Relaxed surfaces of Mg3V2O8 (P4332)

Miller indices refer to the conventional cell with roughly a = 8.3 Å. A slab's termination, or an adsorbate's site, needn't be the most stable one. Unless it was free, the lattice is the bulk crystal's, which may come from another functional.

A (100) slab (24 Mg, 64 O and 16 V atoms), relaxed in r2SCAN:
104
Lattice="8.305 0 0 0 8.305 0 0 0 30.9944" pbc="T T F"
O 0.645 6.905 8.035
O 5.375 7.187 8.09
O 7.081 0.695 8.195
Mg 5.101 0.894 8.217
O 1.326 3.152 8.206
O 6.923 5.435 8.169
O 3.111 1.027 8.265
O 5.119 3.519 8.278
Mg 0.505 4.92 8.372
O 3.306 5.614 8.355
V 5.058 5.216 8.547
V 7.256 7.281 8.528
Mg 2.505 7.434 8.461
V 2.198 2.188 9.23
O 5.211 1.101 10.249
Mg 7.398 1.167 10.179
O 1.12 1.276 10.205
O 5.055 5.186 10.241
O 7.353 7.401 10.216
O 3.16 3.17 10.347
O 0.981 4.982 10.337
Mg 5.256 3.183 10.368
Mg 3.005 5.328 10.439
O 3.171 7.377 10.393
O 7.287 3.153 10.471
V 4.202 0.072 11.294
V 0.053 4.069 11.435
O 3.173 1.043 12.246
Mg 7.25 7.149 12.203
O 7.327 0.997 12.298
O 5.188 7.425 12.303
Mg 1.152 0.914 12.35
O 5.229 2.929 12.409
O 1.082 3.032 12.446
O 7.437 5.133 12.383
O 2.864 5.178 12.449
Mg 3.21 3.119 12.512
O 1.017 7.208 12.571
V 6.298 1.994 13.349
V 1.953 6.144 13.515
O 7.243 3.057 14.287
Mg 5.05 7.26 14.326
O 5.36 1.031 14.393
O 7.171 7.194 14.372
O 0.825 0.973 14.451
O 3.089 3.302 14.53
O 0.931 5.114 14.543
Mg 7.119 5.075 14.465
O 3.031 7.073 14.451
Mg 1.013 2.987 14.587
O 5.103 5.186 14.651
V 8.194 8.22 15.403
V 4.041 4.238 15.591
O 0.95 7.271 16.343
Mg 5.166 1.165 16.407
O 7.241 0.85 16.465
O 4.978 3.179 16.543
O 7.183 5.384 16.543
O 5.084 7.344 16.451
Mg 2.967 7.383 16.53
O 1.208 3.122 16.602
O 3.019 5.264 16.623
O 3.09 1.096 16.707
Mg 0.898 5.198 16.669
V 6.106 6.314 17.479
V 2.146 2.159 17.645
O 5.169 5.25 18.423
Mg 7.362 1.034 18.483
O 5.235 1.121 18.548
O 7.017 7.279 18.545
O 1.076 1.224 18.585
Mg 5.305 3.238 18.644
O 3.285 7.325 18.612
O 7.326 3.109 18.748
O 3.174 3.156 18.697
O 1.036 5.032 18.691
Mg 3.097 5.308 18.792
V 4.205 0.084 19.56
V 0.049 4.08 19.701
O 3.135 1 20.523
Mg 1.104 0.97 20.627
O 7.312 0.983 20.647
O 7.324 5.081 20.601
Mg 7.157 7.13 20.556
O 1.059 3.052 20.746
O 5.134 7.476 20.657
O 5.273 2.876 20.789
Mg 3.245 2.985 20.816
O 3.2 5.057 20.778
O 0.903 7.272 20.753
V 6.351 1.965 21.764
V 0.906 7.241 22.447
Mg 6.658 5.023 22.533
V 3.103 5.177 22.467
O 7.459 6.844 22.639
Mg 4.657 7.538 22.623
O 0.967 0.633 22.716
O 7.263 3.125 22.73
O 5.478 1.001 22.788
Mg 0.948 3.258 22.777
O 2.928 3.458 22.8
O 2.77 7.023 22.825
O 1.222 5.27 22.904
O 4.798 5.553 22.959

A (210) slab (36 Mg, 96 O and 24 V atoms), relaxed in r2SCAN with the first 74 atoms held:
156
Lattice="8.305 0 0 0 18.5706 0 0 0 28.0976" pbc="T T F"
O 0.968 13.629 11.647
Mg 1.166 18.049 11.613
O 7.345 18.141 11.623
O 3.184 18.27 11.644
O 7.45 8.792 11.664
O 1.222 4.115 11.757
O 5.007 4.211 11.789
O 2.931 8.76 11.76
Mg 2.987 13.521 11.842
O 5.113 13.568 11.762
V 8.217 14.896 12.074
V 4.065 5.532 12.31
Mg 7.139 6.907 12.542
O 0.96 6.859 12.621
O 7.084 11.668 12.623
O 0.855 16.216 12.595
O 5.374 16.312 12.627
O 7.337 2.158 12.74
O 5.121 6.799 12.736
O 3.298 11.636 12.719
O 3.192 2.286 12.761
Mg 5.318 2.378 12.77
V 6.317 17.681 13.002
V 1.988 8.239 13.081
O 5.26 0.381 13.421
Mg 7.267 9.807 13.413
O 7.269 14.373 13.389
O 1.116 0.36 13.55
Mg 3.242 0.35 13.642
Mg 0.911 4.993 13.642
O 1.04 9.554 13.604
Mg 5.191 14.563 13.642
O 3.036 5.072 13.689
O 7.197 5.187 13.749
O 5.189 9.894 13.717
O 3.113 14.259 13.729
V 0.088 1.739 14.01
V 4.24 11.26 14.088
O 3.045 7.812 14.348
O 1.036 3.106 14.38
O 7.189 7.927 14.408
O 7.265 17.311 14.369
O 5.193 3.445 14.493
Mg 5.063 8.007 14.456
O 5.269 12.64 14.548
Mg 7.394 12.649 14.456
Mg 1.038 17.007 14.456
Mg 3.114 3.193 14.684
O 1.108 12.619 14.676
O 3.116 17.198 14.708
V 6.141 4.76 15.017
V 2.164 13.889 15.095
Mg 1.166 10.621 15.328
O 7.345 10.713 15.337
O 7.45 1.363 15.378
O 0.968 6.2 15.361
O 3.184 10.841 15.358
O 2.931 1.331 15.474
O 5.113 6.14 15.476
O 1.222 15.258 15.471
O 5.007 15.354 15.503
Mg 2.987 6.092 15.556
V 8.217 7.468 15.788
V 4.065 16.674 16.024
O 7.084 4.24 16.337
O 0.855 8.788 16.309
O 5.374 8.884 16.341
O 0.96 18.002 16.335
Mg 7.139 18.049 16.256
O 3.298 4.208 16.433
O 7.337 13.3 16.454
O 3.192 13.429 16.475
Mg 5.318 13.521 16.484
O 5.121 17.941 16.45
O 3.028 13.048 7.372
O 7.183 6.672 8
O 2.628 16.061 7.988
O 4.751 11.185 8.195
V 4.015 12.679 8.558
O 5.192 14.025 8.886
O 0.713 14.236 8.881
O 5.383 4.967 8.952
O 7.552 9.461 8.985
Mg 7.1 14.003 9.009
O 3.438 0.448 9.066
Mg 5.657 9.737 9.102
V 6.226 6.42 9.242
V 1.818 15.614 9.269
O 5.045 7.865 9.404
O 0.838 17.02 9.821
Mg 4.8 3.465 9.93
O 1.286 7.765 9.855
Mg 0.98 12.473 9.934
O 5.316 17.283 9.887
O 2.927 3.073 10.028
Mg 7.241 17.028 10.006
Mg 3.267 7.657 10.091
O 2.971 12.398 10.051
O 7.232 12.366 10.05
V 4.298 0.092 10.335
V 0.198 9.091 10.278
O 1.169 10.506 10.506
O 2.964 15.183 10.539
Mg 4.913 15.33 10.473
O 5.428 1.623 10.628
O 7.294 6.143 10.664
O 7.109 15.216 10.702
Mg 0.962 5.96 10.756
O 5.177 10.779 10.848
O 0.974 1.452 10.906
Mg 7.357 1.446 10.964
O 3.083 5.954 10.982
Mg 3.112 10.665 11.054
V 6.104 12.133 11.319
V 2.088 2.696 11.388
V 6.241 10.303 16.71
V 1.952 0.866 16.779
Mg 7.265 2.335 17.043
O 7.235 7.045 17.115
Mg 3.205 11.554 17.133
O 1.025 2.22 17.249
O 5.127 11.548 17.191
Mg 5.115 7.04 17.341
O 3.141 6.856 17.434
O 2.957 16.354 17.395
O 1.275 11.376 17.469
O 5.321 2.493 17.592
Mg 0.76 16.241 17.624
O 7.117 16.387 17.558
V 4.35 3.908 17.82
V 0.145 12.907 17.763
O 3.079 0.634 18.047
O 7.124 0.601 18.047
Mg 7.419 5.342 18.007
O 7.08 9.926 18.069
Mg 3.088 14.542 18.091
Mg 5.133 0.527 18.163
O 5.439 5.234 18.242
Mg 0.647 9.534 18.168
O 1.164 14.287 18.211
O 4.99 14.55 18.277
O 0.893 5.134 18.694
V 5.97 15.956 18.829
V 2.074 6.579 18.855
Mg 1.505 3.263 18.995
O 7.59 12.552 19.031
O 3.4 3.538 19.113
O 1.23 8.033 19.146
Mg 2.948 17.567 19.088
O 4.866 17.335 19.216
O 1.039 17.545 19.212
V 8.168 0.321 19.539
O 0.599 1.814 19.903
O 3.03 6.328 20.098
O 6.78 15.509 20.11
O 7.18 18.522 20.725

A (110) slab (24 Mg, 64 O and 16 V atoms), relaxed in r2SCAN:
104
Lattice="8.305 0 0 0 11.7451 0 0 0 26.1247" pbc="T T F"
O 7.521 11.267 7.146
Mg 0.751 2.828 7.267
O 2.504 3.252 7.526
O 7.711 4.278 7.51
O 7.476 7.37 7.491
Mg 5.683 0.039 7.592
O 3.843 0.176 7.735
O 6.087 2.062 7.695
O 5.44 9.79 8.093
O 0.934 1.207 8.3
V 8.055 5.926 8.285
O 1.375 5.968 8.399
V 6.394 3.448 8.524
V 6.335 8.431 8.534
V 0.155 11.44 8.505
Mg 2.945 1.614 8.565
O 5.088 4.527 8.645
O 1.294 10.128 8.607
Mg 3.027 4.571 8.725
O 5.139 7.361 8.837
Mg 3.37 10.398 8.77
O 7.339 5.762 9.815
O 7.347 8.762 9.893
O 7.384 11.617 9.887
O 7.124 3.03 10.009
O 3.456 2.926 10.104
Mg 1.151 8.771 10.086
O 2.876 0.043 10.232
Mg 5.172 5.974 10.172
O 3.188 8.939 10.225
O 3.172 5.729 10.345
Mg 7.291 1.412 11.272
Mg 7.159 10.143 11.407
V 4.317 3.026 11.54
Mg 7.418 4.506 11.508
O 1.269 7.32 11.52
O 0.988 1.336 11.601
O 5.265 1.61 11.634
O 5.339 4.511 11.58
O 5.013 7.39 11.642
O 0.959 10.183 11.557
V 1.967 11.671 11.611
O 1.108 4.533 11.655
V 2.17 5.876 11.695
V 4.086 8.818 11.676
O 5.15 10.153 11.657
O 3.216 3.043 12.848
Mg 5.08 0.072 12.943
Mg 1.179 2.846 12.889
O 7.34 2.934 12.896
O 3.054 11.663 12.937
O 7.214 11.713 12.91
O 3.187 5.871 13.138
Mg 5.332 5.96 13.145
Mg 0.928 8.733 13.091
O 3.061 8.837 13.124
O 7.206 8.887 13.097
O 7.368 5.762 13.186
V 6.322 2.929 14.339
O 0.861 1.416 14.392
O 5.26 4.272 14.379
O 1.113 7.195 14.399
O 5.141 7.469 14.433
V 6.12 8.88 14.423
O 0.997 10.397 14.377
V 8.238 11.732 14.358
O 5.421 1.485 14.513
O 1.186 4.294 14.454
Mg 3.265 4.299 14.526
V 0.164 5.779 14.494
O 5.111 10.367 14.477
Mg 3.006 10.407 14.627
Mg 3.138 7.393 14.762
O 7.324 3.076 15.689
O 7.028 8.762 15.802
O 7.34 11.611 15.809
Mg 5.303 0.034 15.948
Mg 1.019 2.831 15.862
O 7.608 5.879 15.93
O 2.971 5.775 16.025
O 3.194 0.044 16.141
O 3.231 8.933 16.146
O 3.186 3.043 16.219
O 0.986 1.444 17.196
Mg 7.18 4.234 17.309
Mg 7.523 10.152 17.264
O 0.936 4.278 17.388
O 5.447 10.422 17.427
V 2.182 0.374 17.5
V 2.241 5.357 17.51
Mg 7.098 7.191 17.469
V 4.308 9.11 17.529
O 5.528 2.837 17.635
V 3.902 2.879 17.749
O 5.087 7.598 17.734
O 1.287 10.76 17.941
O 1.934 6.743 18.339
O 7.996 8.629 18.299
Mg 1.53 8.766 18.442
O 3.323 1.435 18.543
O 3.559 4.528 18.524
O 6.656 5.554 18.508
Mg 4.904 5.978 18.767
O 3.368 9.283 18.888
